Relaxed structures from a DFT study of the reaction PH3(g) → PH2* + H* (dissociative adsorption; PH2 goes to the Ge atom and H to the P atom) at the two atoms of one dimer (bare Ge and bare P) on clean Ge(001)-2×1

They can include metastable forms and reference structures, such as a clean host or a free molecule. Learned potentials proposed many of the starting structures, and made any amorphous part.

A slab (Ge111H35P2, net moment 1 μB), relaxed in r2SCAN+rVV10 with the first 64 atoms held:
148
Lattice="16.001 0 0 0 16.001 0 0 0 25" pbc="T T F"
H 2 0.829 6
H 6 0.829 6
H 10.001 0.829 6
H 14.001 0.829 6
H 2 3.171 6
H 6 3.171 6
H 10.001 3.171 6
H 14.001 3.171 6
H 2 4.829 6
H 6 4.829 6
H 10.001 4.829 6
H 14.001 4.829 6
H 2 7.171 6
H 6 7.171 6
H 10.001 7.171 6
H 14.001 7.171 6
H 2 8.83 6
H 6 8.83 6
H 10.001 8.83 6
H 14.001 8.83 6
H 2 11.172 6
H 6 11.172 6
H 10.001 11.172 6
H 14.001 11.172 6
H 2 12.83 6
H 6 12.83 6
H 10.001 12.83 6
H 14.001 12.83 6
H 2 15.172 6
H 6 15.172 6
H 10.001 15.172 6
H 14.001 15.172 6
Ge 2 2 7
Ge 6 2 7
Ge 10.001 2 7
Ge 14.001 2 7
Ge 2 6 7
Ge 6 6 7
Ge 10.001 6 7
Ge 14.001 6 7
Ge 2 10.001 7
Ge 6 10.001 7
Ge 10.001 10.001 7
Ge 14.001 10.001 7
Ge 2 14.001 7
Ge 6 14.001 7
Ge 10.001 14.001 7
Ge 14.001 14.001 7
Ge 0 2 8.414
Ge 4 2 8.414
Ge 8.001 2 8.414
Ge 12.001 2 8.414
Ge 0 6 8.414
Ge 4 6 8.414
Ge 8.001 6 8.414
Ge 12.001 6 8.414
Ge 0 10.001 8.414
Ge 4 10.001 8.414
Ge 8.001 10.001 8.414
Ge 12.001 10.001 8.414
Ge 0 14.001 8.414
Ge 4 14.001 8.414
Ge 8.001 14.001 8.414
Ge 12.001 14.001 8.414
Ge 4.065 -0.001 9.825
Ge 7.986 0.003 9.823
Ge 12.054 0 9.827
Ge 15.983 0.001 9.829
Ge 4.021 4.002 9.831
Ge 7.942 3.999 9.825
Ge 12.018 3.998 9.819
Ge 15.937 4.003 9.828
Ge 4.066 8.001 9.828
Ge 7.969 7.997 9.81
Ge 12.046 8.001 9.821
Ge 15.993 8 9.82
Ge 4.024 11.999 9.829
Ge 7.945 12.002 9.823
Ge 12.018 12.004 9.815
Ge 15.94 11.999 9.825
Ge 2.032 0.001 11.145
Ge 1.97 4.001 11.146
Ge 9.98 3.983 11.139
Ge 2.034 8.001 11.148
Ge 10 7.997 11.125
Ge 1.973 12 11.142
Ge 9.983 12.015 11.133
Ge 10.022 0 11.153
Ge 14.021 0.001 11.335
Ge 5.981 4.008 11.344
Ge 13.964 4.003 11.337
Ge 6.032 8.002 11.34
Ge 14.028 8.001 11.306
Ge 5.984 11.994 11.34
Ge 13.968 12.001 11.328
Ge 6.033 15.998 11.333
Ge 2.002 2.001 12.537
Ge 9.998 1.998 12.543
Ge 2.002 6 12.538
Ge 9.959 5.991 12.49
Ge 2.005 10.004 12.537
Ge 9.948 9.999 12.471
Ge 2.006 13.998 12.531
Ge 10.006 14.006 12.525
Ge 6.008 1.999 12.793
Ge 13.992 2.003 12.8
Ge 6.028 6.01 12.817
Ge 14.009 6.022 12.787
Ge 6.038 9.996 12.816
Ge 14.01 9.983 12.777
Ge 6.022 13.997 12.797
Ge 13.995 13.998 12.795
Ge 11.844 9.88 13.988
Ge 3.919 1.874 14.129
Ge 11.903 1.893 14.144
Ge 0.085 2.129 14.128
Ge 8.091 2.128 14.141
Ge 0.088 5.872 14.137
Ge 8.145 5.91 14.129
Ge 3.922 6.132 14.133
Ge 11.868 6.14 14.055
Ge 3.926 9.87 14.129
Ge 0.088 10.125 14.131
Ge 8.152 10.124 14.129
Ge 8.112 13.85 14.136
Ge 0.088 13.872 14.12
Ge 3.922 14.133 14.125
Ge 11.884 14.112 14.093
Ge 0.989 0 14.911
Ge 3.019 4.003 14.917
Ge 0.993 7.999 14.922
Ge 3.028 12.001 14.922
Ge 8.995 15.992 14.902
Ge 10.97 4.023 14.96
Ge 11.085 11.975 15.103
Ge 8.879 8.015 15.223
P 11.297 8.026 15.383
Ge 3.378 0.001 15.738
Ge 0.626 3.996 15.745
Ge 8.585 4.019 15.733
Ge 3.38 8.004 15.744
Ge 0.629 12.004 15.73
Ge 11.376 15.986 15.724
Ge 8.597 11.985 15.785
H 13.723 11.889 17.014
P 12.316 11.911 17.151
H 12.105 10.818 18.014
H 12.142 12.991 18.037

A slab (Ge111H35P2, net moment 1 μB), relaxed in r2SCAN+rVV10 with the first 64 atoms held:
148
Lattice="16.001 0 0 0 16.001 0 0 0 25" pbc="T T F"
H 2 0.829 6
H 6 0.829 6
H 10.001 0.829 6
H 14.001 0.829 6
H 2 3.171 6
H 6 3.171 6
H 10.001 3.171 6
H 14.001 3.171 6
H 2 4.829 6
H 6 4.829 6
H 10.001 4.829 6
H 14.001 4.829 6
H 2 7.171 6
H 6 7.171 6
H 10.001 7.171 6
H 14.001 7.171 6
H 2 8.83 6
H 6 8.83 6
H 10.001 8.83 6
H 14.001 8.83 6
H 2 11.172 6
H 6 11.172 6
H 10.001 11.172 6
H 14.001 11.172 6
H 2 12.83 6
H 6 12.83 6
H 10.001 12.83 6
H 14.001 12.83 6
H 2 15.172 6
H 6 15.172 6
H 10.001 15.172 6
H 14.001 15.172 6
Ge 2 2 7
Ge 6 2 7
Ge 10.001 2 7
Ge 14.001 2 7
Ge 2 6 7
Ge 6 6 7
Ge 10.001 6 7
Ge 14.001 6 7
Ge 2 10.001 7
Ge 6 10.001 7
Ge 10.001 10.001 7
Ge 14.001 10.001 7
Ge 2 14.001 7
Ge 6 14.001 7
Ge 10.001 14.001 7
Ge 14.001 14.001 7
Ge 0 2 8.414
Ge 4 2 8.414
Ge 8.001 2 8.414
Ge 12.001 2 8.414
Ge 0 6 8.414
Ge 4 6 8.414
Ge 8.001 6 8.414
Ge 12.001 6 8.414
Ge 0 10.001 8.414
Ge 4 10.001 8.414
Ge 8.001 10.001 8.414
Ge 12.001 10.001 8.414
Ge 0 14.001 8.414
Ge 4 14.001 8.414
Ge 8.001 14.001 8.414
Ge 12.001 14.001 8.414
Ge 4.066 -0.001 9.825
Ge 7.986 0.003 9.823
Ge 12.054 -0.001 9.827
Ge 15.983 0.001 9.829
Ge 4.021 4.002 9.83
Ge 7.942 4 9.825
Ge 12.017 3.998 9.819
Ge 15.937 4.003 9.828
Ge 4.066 8.001 9.828
Ge 7.968 7.997 9.811
Ge 12.045 8.001 9.821
Ge 15.993 8 9.82
Ge 4.024 11.998 9.829
Ge 7.945 12.002 9.823
Ge 12.018 12.004 9.815
Ge 15.94 11.999 9.825
Ge 2.033 0.001 11.144
Ge 1.97 4.001 11.144
Ge 9.98 3.985 11.139
Ge 2.033 8.001 11.148
Ge 10 7.996 11.126
Ge 1.973 11.999 11.141
Ge 9.983 12.013 11.134
Ge 10.023 15.999 11.153
Ge 14.021 0.002 11.333
Ge 5.981 4.008 11.344
Ge 13.964 4.004 11.336
Ge 6.032 8.002 11.341
Ge 14.027 8.001 11.306
Ge 5.984 11.994 11.34
Ge 13.968 12.001 11.328
Ge 6.034 15.998 11.333
Ge 2.002 2.001 12.535
Ge 9.999 1.998 12.541
Ge 2.002 6 12.537
Ge 9.958 5.992 12.491
Ge 2.002 10.003 12.538
Ge 9.946 9.998 12.472
Ge 2.008 13.998 12.529
Ge 10.009 14.004 12.527
Ge 6.009 2 12.793
Ge 13.993 2.004 12.799
Ge 6.027 6.009 12.817
Ge 14.007 6.023 12.787
Ge 6.036 9.996 12.815
Ge 14.006 9.984 12.776
Ge 6.024 13.997 12.797
Ge 13.994 13.999 12.793
Ge 11.841 9.878 13.988
Ge 3.919 1.875 14.128
Ge 11.904 1.894 14.142
Ge 0.085 2.13 14.126
Ge 8.092 2.127 14.139
Ge 0.087 5.873 14.135
Ge 8.143 5.91 14.128
Ge 3.921 6.133 14.132
Ge 11.867 6.143 14.056
Ge 3.924 9.871 14.129
Ge 0.083 10.123 14.131
Ge 8.151 10.122 14.128
Ge 8.113 13.846 14.137
Ge 0.089 13.875 14.116
Ge 3.922 14.131 14.124
Ge 11.886 14.112 14.097
Ge 0.989 0.002 14.909
Ge 3.017 4.004 14.917
Ge 0.993 7.999 14.922
Ge 3.026 12.001 14.921
Ge 8.996 15.99 14.901
Ge 10.969 4.024 14.957
Ge 11.09 11.975 15.108
Ge 8.873 8.014 15.229
P 11.296 8.027 15.382
Ge 3.377 0.001 15.736
Ge 0.623 3.996 15.743
Ge 8.586 4.018 15.73
Ge 3.38 8.004 15.744
Ge 0.626 12.006 15.726
Ge 11.376 15.988 15.722
Ge 8.599 11.98 15.784
H 13.723 11.793 17.029
P 12.316 11.829 17.154
H 12.085 10.688 17.944
H 12.148 12.857 18.103

A slab (Ge111H35P2, net moment 1 μB), relaxed in r2SCAN+rVV10 with the first 64 atoms held:
148
Lattice="16.001 0 0 0 16.001 0 0 0 25" pbc="T T F"
H 2 0.829 6
H 6 0.829 6
H 10.001 0.829 6
H 14.001 0.829 6
H 2 3.171 6
H 6 3.171 6
H 10.001 3.171 6
H 14.001 3.171 6
H 2 4.829 6
H 6 4.829 6
H 10.001 4.829 6
H 14.001 4.829 6
H 2 7.171 6
H 6 7.171 6
H 10.001 7.171 6
H 14.001 7.171 6
H 2 8.83 6
H 6 8.83 6
H 10.001 8.83 6
H 14.001 8.83 6
H 2 11.172 6
H 6 11.172 6
H 10.001 11.172 6
H 14.001 11.172 6
H 2 12.83 6
H 6 12.83 6
H 10.001 12.83 6
H 14.001 12.83 6
H 2 15.172 6
H 6 15.172 6
H 10.001 15.172 6
H 14.001 15.172 6
Ge 2 2 7
Ge 6 2 7
Ge 10.001 2 7
Ge 14.001 2 7
Ge 2 6 7
Ge 6 6 7
Ge 10.001 6 7
Ge 14.001 6 7
Ge 2 10.001 7
Ge 6 10.001 7
Ge 10.001 10.001 7
Ge 14.001 10.001 7
Ge 2 14.001 7
Ge 6 14.001 7
Ge 10.001 14.001 7
Ge 14.001 14.001 7
Ge 0 2 8.414
Ge 4 2 8.414
Ge 8.001 2 8.414
Ge 12.001 2 8.414
Ge 0 6 8.414
Ge 4 6 8.414
Ge 8.001 6 8.414
Ge 12.001 6 8.414
Ge 0 10.001 8.414
Ge 4 10.001 8.414
Ge 8.001 10.001 8.414
Ge 12.001 10.001 8.414
Ge 0 14.001 8.414
Ge 4 14.001 8.414
Ge 8.001 14.001 8.414
Ge 12.001 14.001 8.414
Ge 4.067 0 9.826
Ge 7.996 -0.001 9.831
Ge 12.049 0.001 9.836
Ge 15.98 0.001 9.832
Ge 4.019 4.001 9.829
Ge 7.946 3.999 9.824
Ge 12.023 3.995 9.818
Ge 15.934 4.003 9.83
Ge 4.059 8.001 9.823
Ge 7.973 8.003 9.808
Ge 12.047 8 9.821
Ge 15.991 8 9.82
Ge 4.018 12 9.826
Ge 7.936 12.003 9.817
Ge 12.028 12.004 9.811
Ge 15.939 11.998 9.827
Ge 2.032 0.002 11.143
Ge 1.969 3.998 11.145
Ge 9.986 3.964 11.131
Ge 2.03 7.998 11.147
Ge 10.004 7.985 11.13
Ge 1.971 12.001 11.146
Ge 9.984 12.03 11.108
Ge 10.025 0.013 11.184
Ge 6.037 0.005 11.333
Ge 14.017 0.012 11.342
Ge 5.981 3.998 11.334
Ge 13.966 3.999 11.344
Ge 6.028 7.997 11.323
Ge 14.025 7.989 11.309
Ge 5.977 12.005 11.335
Ge 13.968 12.001 11.337
Ge 9.97 10.026 12.444
Ge 2.004 2 12.539
Ge 2.003 5.998 12.537
Ge 9.995 5.965 12.473
Ge 1.999 10 12.534
Ge 2 14.002 12.533
Ge 9.992 13.988 12.541
Ge 10.026 2.011 12.579
Ge 6.028 2.002 12.803
Ge 13.975 2.007 12.821
Ge 6.025 6.006 12.792
Ge 13.996 6.018 12.797
Ge 6.003 9.996 12.787
Ge 14.019 9.974 12.777
Ge 6.008 14.005 12.799
Ge 13.998 14.002 12.797
Ge 11.864 9.885 14.022
Ge 3.927 1.873 14.123
Ge 0.082 2.134 14.126
Ge 8.152 5.791 14.075
Ge 0.087 5.867 14.136
Ge 11.847 6.037 14.052
Ge 3.928 6.125 14.123
Ge 3.916 9.877 14.129
Ge 0.094 10.122 14.142
Ge 8.138 10.177 14.065
Ge 0.089 13.876 14.128
Ge 8.094 13.887 14.146
Ge 3.915 14.137 14.128
Ge 11.909 14.126 14.135
Ge 11.89 1.982 14.169
Ge 8.103 2.17 14.166
Ge 0.987 0.008 14.914
Ge 9.012 0.028 14.905
Ge 3.024 3.998 14.916
Ge 0.996 7.991 14.927
Ge 8.919 7.991 14.94
Ge 3.015 12.009 14.914
Ge 10.99 12.002 14.956
P 11.294 7.992 15.343
Ge 11.154 4.04 15.355
Ge 3.377 0.007 15.738
Ge 11.384 0.03 15.71
Ge 0.632 3.994 15.745
Ge 3.391 7.998 15.734
Ge 0.624 12.006 15.743
Ge 8.598 11.994 15.747
Ge 8.61 4.026 15.816
P 8.384 7.967 17.289
H 7.014 7.935 17.612
H 8.874 6.869 18.019
H 8.831 9.054 18.062
